Relaxed structures from a DFT study of these cases:
- pseudomorphic Zr on Ta(100)
- Zr (P63/mmc)

They can include metastable forms and reference structures, such as a clean host or a free molecule. Learned potentials proposed many of the starting structures, and made any amorphous part.

Whole layers (Ta10Zr, net moment 0.2 μB), relaxed in r2SCAN+rVV10 with the first 2 atoms held:
11
Lattice="3.2942 0 0 0 3.2942 0 0 0 36.8" pbc="T T F"
Ta 0 0 2
Ta 1.647 1.647 3.647
Ta 0 0 5.256
Ta 1.647 1.647 6.947
Ta 0 0 8.589
Ta 1.647 1.647 10.232
Ta 0 0 11.888
Ta 1.647 1.647 13.541
Ta 0 0 15.205
Ta 1.647 1.647 16.821
Zr 0 0 18.568

Whole layers (Ta10Zr), relaxed in PBEsol with the first 2 atoms held:
11
Lattice="3.2815 0 0 0 3.2815 0 0 0 36.6579" pbc="T T F"
Ta 0 0 1.992
Ta 1.641 1.641 3.633
Ta 0 0 5.233
Ta 1.641 1.641 6.917
Ta 0 0 8.546
Ta 1.641 1.641 10.183
Ta 0 0 11.83
Ta 1.641 1.641 13.471
Ta 0 0 15.134
Ta 1.641 1.641 16.739
Zr 0 0 18.451

Whole layers (Ta10Zr), relaxed in rev-vdW-DF2 with the first 2 atoms held:
11
Lattice="3.3005 0 0 0 3.3005 0 0 0 36.8703" pbc="T T F"
Ta 0 0 2.004
Ta 1.65 1.65 3.654
Ta 0 0 5.266
Ta 1.65 1.65 6.959
Ta 0 0 8.597
Ta 1.65 1.65 10.245
Ta 0 0 11.901
Ta 1.65 1.65 13.552
Ta 0 0 15.224
Ta 1.65 1.65 16.839
Zr 0 0 18.567

Whole layers (Ta10Zr), relaxed in RPBE with the first 2 atoms held:
11
Lattice="3.3392 0 0 0 3.3392 0 0 0 37.3027" pbc="T T F"
Ta 0 0 2.027
Ta 1.67 1.67 3.697
Ta 0 0 5.329
Ta 1.67 1.67 7.041
Ta 0 0 8.703
Ta 1.67 1.67 10.371
Ta 0 0 12.047
Ta 1.67 1.67 13.72
Ta 0 0 15.41
Ta 1.67 1.67 17.047
Zr 0 0 18.79

Whole layers (Ta10Zr2, net moment 0.7 μB), relaxed in r2SCAN+rVV10 with the first 2 atoms held:
12
Lattice="3.2942 0 0 0 3.2942 0 0 0 36.8" pbc="T T F"
Ta 0 0 2
Ta 1.647 1.647 3.647
Ta 0 0 5.257
Ta 1.647 1.647 6.945
Ta 0 0 8.589
Ta 1.647 1.647 10.234
Ta 0 0 11.882
Ta 1.647 1.647 13.546
Ta 0 0 15.196
Ta 1.647 1.647 16.766
Zr 0 0 18.683
Zr 1.647 1.647 20.697

Whole layers (Ta10Zr2, net moment 0.1 μB), relaxed in PBEsol with the first 2 atoms held:
12
Lattice="3.2815 0 0 0 3.2815 0 0 0 36.6579" pbc="T T F"
Ta 0 0 1.992
Ta 1.641 1.641 3.633
Ta 0 0 5.236
Ta 1.641 1.641 6.918
Ta 0 0 8.548
Ta 1.641 1.641 10.189
Ta 0 0 11.829
Ta 1.641 1.641 13.48
Ta 0 0 15.127
Ta 1.641 1.641 16.701
Zr 0 0 18.561
Zr 1.641 1.641 20.484

Whole layers (Ta10Zr2), relaxed in rev-vdW-DF2 with the first 2 atoms held:
12
Lattice="3.3005 0 0 0 3.3005 0 0 0 36.8703" pbc="T T F"
Ta 0 0 2.004
Ta 1.65 1.65 3.654
Ta 0 0 5.269
Ta 1.65 1.65 6.959
Ta 0 0 8.598
Ta 1.65 1.65 10.25
Ta 0 0 11.899
Ta 1.65 1.65 13.559
Ta 0 0 15.216
Ta 1.65 1.65 16.796
Zr 0 0 18.677
Zr 1.65 1.65 20.623

Whole layers (Ta10Zr2, net moment 0.4 μB), relaxed in RPBE with the first 2 atoms held:
12
Lattice="3.3392 0 0 0 3.3392 0 0 0 37.3027" pbc="T T F"
Ta 0 0 2.027
Ta 1.67 1.67 3.697
Ta 0 0 5.331
Ta 1.67 1.67 7.039
Ta 0 0 8.702
Ta 1.67 1.67 10.372
Ta 0 0 12.041
Ta 1.67 1.67 13.724
Ta 0 0 15.4
Ta 1.67 1.67 16.991
Zr 0 0 18.92
Zr 1.67 1.67 20.91

Whole layers (Ta10Zr3, net moment 0.6 μB), relaxed in r2SCAN+rVV10 with the first 2 atoms held:
13
Lattice="3.2942 0 0 0 3.2942 0 0 0 36.8" pbc="T T F"
Ta 0 0 2
Ta 1.647 1.647 3.647
Ta 0 0 5.257
Ta 1.647 1.647 6.946
Ta 0 0 8.59
Ta 1.647 1.647 10.235
Ta 0 0 11.885
Ta 1.647 1.647 13.546
Ta 0 0 15.201
Ta 1.647 1.647 16.774
Zr 0 0 18.662
Zr 1.647 1.647 20.848
Zr 0 0 22.867

Whole layers (Ta10Zr3, net moment 0.3 μB), relaxed in PBEsol with the first 2 atoms held:
13
Lattice="3.2815 0 0 0 3.2815 0 0 0 36.6579" pbc="T T F"
Ta 0 0 1.992
Ta 1.641 1.641 3.633
Ta 0 0 5.235
Ta 1.641 1.641 6.918
Ta 0 0 8.547
Ta 1.641 1.641 10.188
Ta 0 0 11.831
Ta 1.641 1.641 13.478
Ta 0 0 15.131
Ta 1.641 1.641 16.702
Zr 0 0 18.546
Zr 1.641 1.641 20.662
Zr 0 0 22.609

Whole layers (Ta10Zr3, net moment 0.2 μB), relaxed in rev-vdW-DF2 with the first 2 atoms held:
13
Lattice="3.3005 0 0 0 3.3005 0 0 0 36.8703" pbc="T T F"
Ta 0 0 2.004
Ta 1.65 1.65 3.654
Ta 0 0 5.268
Ta 1.65 1.65 6.96
Ta 0 0 8.598
Ta 1.65 1.65 10.249
Ta 0 0 11.902
Ta 1.65 1.65 13.557
Ta 0 0 15.221
Ta 1.65 1.65 16.801
Zr 0 0 18.66
Zr 1.65 1.65 20.8
Zr 0 0 22.761

Whole layers (Ta10Zr3, net moment 0.4 μB), relaxed in RPBE with the first 2 atoms held:
13
Lattice="3.3392 0 0 0 3.3392 0 0 0 37.3027" pbc="T T F"
Ta 0 0 2.027
Ta 1.67 1.67 3.697
Ta 0 0 5.33
Ta 1.67 1.67 7.04
Ta 0 0 8.703
Ta 1.67 1.67 10.372
Ta 0 0 12.044
Ta 1.67 1.67 13.724
Ta 0 0 15.405
Ta 1.67 1.67 17.001
Zr 0 0 18.897
Zr 1.67 1.67 21.108
Zr 0 0 23.109

Whole layers (Ta10Zr, net moment 0.1 μB), relaxed in r2SCAN+rVV10 with the first 2 atoms held:
11
Lattice="3.2942 0 0 0 3.2942 0 0 0 36.8" pbc="T T F"
Ta 0 0 2
Ta 1.647 1.647 3.647
Ta 0 0 5.256
Ta 1.647 1.647 6.948
Ta 0 0 8.586
Ta 1.647 1.647 10.222
Ta 0 0 11.891
Ta 1.647 1.647 13.534
Ta 0 0 15.14
Zr 1.647 1.647 16.986
Ta 0 0 18.718

Whole layers (Ta10Zr), relaxed in PBEsol with the first 2 atoms held:
11
Lattice="3.2815 0 0 0 3.2815 0 0 0 36.6579" pbc="T T F"
Ta 0 0 1.992
Ta 1.641 1.641 3.633
Ta 0 0 5.234
Ta 1.641 1.641 6.919
Ta 0 0 8.545
Ta 1.641 1.641 10.177
Ta 0 0 11.836
Ta 1.641 1.641 13.468
Ta 0 0 15.091
Zr 1.641 1.641 16.887
Ta 0 0 18.55

Whole layers (Ta10Zr), relaxed in rev-vdW-DF2 with the first 2 atoms held:
11
Lattice="3.3005 0 0 0 3.3005 0 0 0 36.8703" pbc="T T F"
Ta 0 0 2.004
Ta 1.65 1.65 3.654
Ta 0 0 5.266
Ta 1.65 1.65 6.961
Ta 0 0 8.596
Ta 1.65 1.65 10.237
Ta 0 0 11.906
Ta 1.65 1.65 13.549
Ta 0 0 15.174
Zr 1.65 1.65 16.994
Ta 0 0 18.684

Whole layers (Ta10Zr), relaxed in RPBE with the first 2 atoms held:
11
Lattice="3.3392 0 0 0 3.3392 0 0 0 37.3027" pbc="T T F"
Ta 0 0 2.027
Ta 1.67 1.67 3.697
Ta 0 0 5.329
Ta 1.67 1.67 7.042
Ta 0 0 8.7
Ta 1.67 1.67 10.361
Ta 0 0 12.05
Ta 1.67 1.67 13.715
Ta 0 0 15.351
Zr 1.67 1.67 17.21
Ta 0 0 18.923
